Relaxed surfaces of PoSe3 (Cmcm)

Miller indices refer to the conventional cell with roughly a = 4.1 Å, b = 8.2 Å, c = 14.0 Å. A slab's termination, or an adsorbate's site, needn't be the most stable one. Unless it was free, the lattice is the bulk crystal's, which may come from another functional.

A (010) slab (6 Po and 18 Se atoms), relaxed in r2SCAN+rVV10:
24
Lattice="4.0949 0 0 0 14.5392 0 0 0 23.921" pbc="T T F"
Se 0 9.096 7.116
Se 0 12.713 7.116
Se 0 3.635 7.409
Po 2.047 0.016 8.069
Po 2.047 7.253 8.069
Se 0 10.904 8.644
Se 0 1.854 9.005
Se 0 5.415 9.005
Se 2.047 9.117 11.014
Se 2.047 12.692 11.014
Se 2.047 3.635 11.312
Po 0 0 11.961
Po 0 7.27 11.961
Se 2.047 10.904 12.609
Se 2.047 1.847 12.907
Se 2.047 5.422 12.907
Se 0 9.124 14.917
Se 0 12.685 14.917
Se 0 3.635 15.277
Po 2.047 7.286 15.853
Po 2.047 14.523 15.853
Se 0 10.904 16.512
Se 0 1.826 16.805
Se 0 5.443 16.805

A (021) slab (12 Po and 36 Se atoms), relaxed in r2SCAN+rVV10:
48
Lattice="8.1898 0 0 2.0475 15.0482 0 0 0 25.5478" pbc="T T F"
Po 1.921 7.473 7.247
Se 3.991 4.138 7.329
Se 7.748 4.304 7.581
Se 4.082 6.319 8.19
Se 1.924 13.997 8.544
Se 6.061 13.988 8.486
Se 8.071 6.432 8.555
Po 5.948 0.899 9.014
Po 1.844 1.017 9.015
Se 3.956 2.96 9.418
Se 2.012 10.502 9.425
Se 6.138 10.504 9.434
Se 8.093 2.969 9.534
Se 5.707 12.634 10.39
Se 9.873 12.633 10.463
Po 3.997 8.979 10.849
Po 8.096 9.039 10.874
Se 1.63 5.35 11.235
Se 5.74 5.376 11.199
Se 2.036 7.478 12.261
Se 6.113 7.493 12.277
Se 4.101 15.012 12.353
Se 8.209 14.997 12.391
Po 4.091 2.028 12.754
Po 8.194 1.975 12.794
Se 2.042 4.039 13.194
Se 6.123 4.054 13.156
Se 4.106 11.572 13.287
Se 8.219 11.558 13.271
Se 4.512 13.701 14.313
Se 8.592 13.675 14.349
Po 6.236 10.011 14.674
Po 2.146 10.072 14.698
Se 4.459 6.418 15.085
Se 8.625 6.417 15.158
Se 4.191 1.033 16.014
Se 8.329 1.043 16.129
Se 4.13 8.549 16.123
Se 8.194 8.547 16.114
Po 2.251 2.986 16.533
Po 6.337 3.103 16.534
Se 4.219 5.054 17.004
Se 6.261 12.619 16.993
Se 8.271 5.063 17.062
Se 2.061 12.732 17.358
Se 6.584 14.747 17.967
Se 2.152 14.913 18.219
Po 4.221 11.578 18.301
